Relaxed structures: P63/mmc AuSn(10-10) on Ibam SiSe2(010)

4 cells of AuSn(10-10) on 3 of SiSe2(010), with [0001] along [001]; the film is strained by +4.8% and +4.0% in the plane and −5.2% along its normal. The learned potential PET-MAD placed the film on the substrate, for up to three pairs of terminations. DFT then relaxed up to 6 Å on each side of the interface, with the rest of the substrate held and the rest of the film rigid, and the same atoms of each slab alone.

The interface (32 Au, 48 Se, 24 Si and 32 Sn atoms), relaxed in r2SCAN+rVV10:
136
Lattice="5.8508 0 0 0 18.0232 0 0 0 46.08" pbc="T T F"
Se 2.925 1.771 7.013
Se 5.848 4.267 7.023
Se 2.925 7.778 7.013
Se 5.848 10.275 7.023
Se 2.925 13.786 7.013
Se 5.848 16.282 7.023
Si 1.46 3.014 8.239
Si 4.387 3.014 8.243
Si 1.46 9.021 8.239
Si 4.387 9.022 8.243
Si 1.46 15.029 8.239
Si 4.387 15.03 8.243
Se 0 1.739 9.443
Se 0 7.747 9.443
Se 0 13.755 9.443
Se 2.922 4.278 9.452
Se 2.922 10.286 9.452
Se 2.922 16.293 9.452
Se 2.925 1.283 11.906
Se 0 4.725 11.906
Se 2.925 7.29 11.906
Se 0 10.733 11.906
Se 2.925 13.298 11.906
Se 0 16.741 11.906
Si 1.463 0 13.102
Si 4.388 0 13.102
Si 1.463 6.008 13.102
Si 4.388 6.008 13.102
Si 1.463 12.015 13.102
Si 4.388 12.015 13.102
Se 0 1.283 14.299
Se 2.925 4.725 14.299
Se 0 7.29 14.299
Se 2.925 10.733 14.299
Se 0 13.298 14.299
Se 2.925 16.741 14.299
Se 2.925 1.721 16.727
Se 0 4.287 16.727
Se 2.925 7.729 16.727
Se 0 10.294 16.727
Se 2.925 13.737 16.727
Se 0 16.302 16.727
Si 1.463 3.004 17.923
Si 4.388 3.004 17.923
Si 1.463 9.012 17.923
Si 4.388 9.012 17.923
Si 1.463 15.019 17.923
Si 4.388 15.019 17.923
Se 0 1.721 19.119
Se 2.925 4.287 19.119
Se 0 7.729 19.119
Se 2.925 10.294 19.119
Se 0 13.737 19.119
Se 2.925 16.302 19.119
Se 2.975 1.332 21.414
Se 3.037 13.249 21.425
Se 5.74 4.676 21.533
Se 2.805 7.245 21.5
Se 0.051 16.815 21.593
Se 0.118 10.711 21.853
Si 1.525 0.139 22.705
Si 4.429 0.141 22.704
Si 1.349 5.977 22.722
Si 4.264 5.971 22.712
Si 1.591 12.168 22.82
Si 4.492 12.171 22.814
Se 0.116 13.696 23.692
Se 0.052 1.544 23.767
Se 5.724 7.299 23.857
Se 2.808 4.782 24.028
Se 2.978 17.056 24.094
Se 3.046 11.208 24.309
Sn 0.175 4.904 26.576
Sn 0.206 9.441 26.606
Sn 0.193 0.415 26.727
Sn 0.202 13.899 26.785
Au 1.64 7.167 27.625
Au 4.574 7.167 27.641
Au 1.662 2.675 27.658
Au 4.559 2.686 27.663
Au 1.676 11.645 27.718
Au 4.578 11.632 27.701
Au 1.683 16.169 27.682
Au 4.565 16.174 27.665
Sn 3.102 4.935 28.507
Sn 3.118 9.388 28.533
Sn 3.125 0.418 28.55
Sn 3.138 13.91 28.57
Sn 0.189 2.7 30.08
Sn 0.191 7.187 30.07
Sn 0.192 11.677 30.123
Sn 0.194 16.206 30.091
Au 1.68 0.441 31.084
Au 4.556 0.435 31.082
Au 1.685 4.943 31.084
Au 4.546 4.944 31.079
Au 1.686 9.426 31.097
Au 4.547 9.428 31.092
Au 1.682 13.945 31.089
Au 4.56 13.948 31.09
Sn 3.116 2.683 32.181
Sn 3.116 7.188 32.181
Sn 3.116 11.694 32.181
Sn 3.116 16.2 32.181
Sn 0.193 0.428 33.531
Sn 0.193 4.934 33.531
Sn 0.193 9.44 33.531
Sn 0.193 13.945 33.531
Au 1.659 2.683 34.635
Au 4.583 2.683 34.635
Au 1.659 7.188 34.635
Au 4.583 7.189 34.635
Au 1.659 11.694 34.635
Au 4.583 11.695 34.635
Au 1.659 16.2 34.635
Au 4.583 16.2 34.635
Sn 3.119 0.43 35.631
Sn 3.119 4.936 35.631
Sn 3.119 9.442 35.631
Sn 3.119 13.948 35.631
Sn 0.198 2.69 37.154
Sn 0.198 7.196 37.154
Sn 0.198 11.702 37.154
Sn 0.198 16.208 37.154
Au 1.646 0.437 38.084
Au 4.593 0.441 38.077
Au 1.646 4.943 38.084
Au 4.593 4.946 38.077
Au 1.646 9.449 38.084
Au 4.593 9.452 38.077
Au 1.646 13.955 38.084
Au 4.593 13.958 38.077
Sn 3.121 2.694 39.069
Sn 3.121 7.2 39.069
Sn 3.121 11.706 39.069
Sn 3.121 16.212 39.069

The strained slab of P63/mmc AuSn(10-10) alone (32 Au and 32 Sn atoms), relaxed in r2SCAN+rVV10:
64
Lattice="5.8508 0 0 0 18.0232 0 0 0 25.6" pbc="T T F"
Sn 0.199 0.448 6.55
Sn 0.199 4.954 6.55
Sn 0.199 9.46 6.55
Sn 0.199 13.966 6.55
Au 1.657 2.701 7.618
Au 4.588 2.7 7.617
Au 1.657 7.207 7.618
Au 4.588 7.206 7.617
Au 1.657 11.712 7.618
Au 4.588 11.712 7.617
Au 1.657 16.218 7.618
Au 4.588 16.217 7.617
Sn 3.123 0.447 8.457
Sn 3.123 4.953 8.457
Sn 3.123 9.459 8.457
Sn 3.123 13.964 8.457
Sn 0.195 2.692 10.033
Sn 0.195 7.198 10.033
Sn 0.195 11.704 10.033
Sn 0.195 16.209 10.033
Au 1.689 0.439 11.024
Au 4.552 0.439 11.024
Au 1.689 4.945 11.024
Au 4.552 4.945 11.024
Au 1.689 9.45 11.024
Au 4.552 9.451 11.024
Au 1.689 13.956 11.024
Au 4.552 13.957 11.024
Sn 3.119 2.692 12.118
Sn 3.119 7.197 12.118
Sn 3.119 11.703 12.118
Sn 3.119 16.209 12.118
Sn 0.195 0.437 13.469
Sn 0.195 4.943 13.469
Sn 0.195 9.448 13.469
Sn 0.195 13.954 13.469
Au 1.661 2.691 14.572
Au 4.585 2.692 14.572
Au 1.661 7.197 14.572
Au 4.585 7.198 14.572
Au 1.661 11.703 14.572
Au 4.585 11.704 14.572
Au 1.661 16.209 14.572
Au 4.585 16.209 14.572
Sn 3.122 0.439 15.568
Sn 3.122 4.945 15.568
Sn 3.122 9.451 15.568
Sn 3.122 13.957 15.568
Sn 0.2 2.699 17.091
Sn 0.2 7.205 17.091
Sn 0.2 11.711 17.091
Sn 0.2 16.217 17.091
Au 1.648 0.446 18.021
Au 4.596 0.449 18.015
Au 1.648 4.952 18.021
Au 4.596 4.955 18.015
Au 1.648 9.458 18.021
Au 4.596 9.461 18.015
Au 1.648 13.964 18.021
Au 4.596 13.967 18.015
Sn 3.123 2.703 19.006
Sn 3.123 7.209 19.006
Sn 3.123 11.715 19.006
Sn 3.123 16.221 19.006
